Relaxed crystal structures

NiCu4Al5 (C2/m), relaxed in r2SCAN:
{"group": "C2/m", "cell": {"a": 11.892, "b": 4.012, "c": 6.74, "beta": 123.61}, "sites": [["Ni", "2a", 0, 0, 0], ["Cu", "4i", 0.1129, 0, 0.4481], ["Cu", "4i", 0.2597, 0, 0.2784], ["Al", "2d", 0, 0.5, 0.5], ["Al", "4i", 0.1482, 0, 0.851], ["Al", "4i", 0.3815, 0, 0.7762]]}

NiAl9 (P4/mmm), relaxed in r2SCAN:
{"group": "P4/mmm", "cell": {"a": 2.809, "c": 19.08}, "sites": [["Ni", "1a", 0, 0, 0], ["Al", "2h", 0.5, 0.5, 0.0783], ["Al", "2g", 0, 0, 0.1856], ["Al", "2h", 0.5, 0.5, 0.2914], ["Al", "2g", 0, 0, 0.3955], ["Al", "1d", 0.5, 0.5, 0.5]]}

NiGa4Al5 (P4/mmm), relaxed in r2SCAN:
{"group": "P4/mmm", "cell": {"a": 2.846, "c": 19.115}, "sites": [["Ni", "1a", 0, 0, 0], ["Al", "2h", 0.5, 0.5, 0.0764], ["Ga", "2g", 0, 0, 0.1852], ["Al", "2h", 0.5, 0.5, 0.2922], ["Ga", "2g", 0, 0, 0.3965], ["Al", "1d", 0.5, 0.5, 0.5]]}

NiAg5Al2 (P4/mmm), relaxed in r2SCAN:
{"group": "P4/mmm", "cell": {"a": 2.895, "c": 14.861}, "sites": [["Ni", "1a", 0, 0, 0], ["Al", "2h", 0.5, 0.5, 0.0943], ["Ag", "2g", 0, 0, 0.2201], ["Ag", "2h", 0.5, 0.5, 0.3611], ["Ag", "1b", 0, 0, 0.5]]}

NiCu2Al6 (I4/mmm), relaxed in r2SCAN:
{"group": "I4/mmm", "cell": {"a": 4.024, "c": 17.138}, "sites": [["Ni", "2a", 0, 0, 0], ["Cu", "4e", 0, 0, 0.3334], ["Al", "8g", 0, 0.5, 0.0806], ["Al", "4d", 0, 0.5, 0.25]]}
